Relaxed crystal structures

Ti3Mo (Fm-3m), relaxed in r2SCAN:
{"group": "Fm-3m", "cell": {"a": 6.419}, "sites": [["Mo", "4a", 0, 0, 0], ["Ti", "4b", 0.5, 0.5, 0.5], ["Ti", "8c", 0.25, 0.25, 0.25]]}

Ti3Tl (Pm-3n), relaxed in r2SCAN:
{"group": "Pm-3n", "cell": {"a": 5.251}, "sites": [["Ti", "6c", 0.25, 0, 0.5], ["Tl", "2a", 0, 0, 0]]}
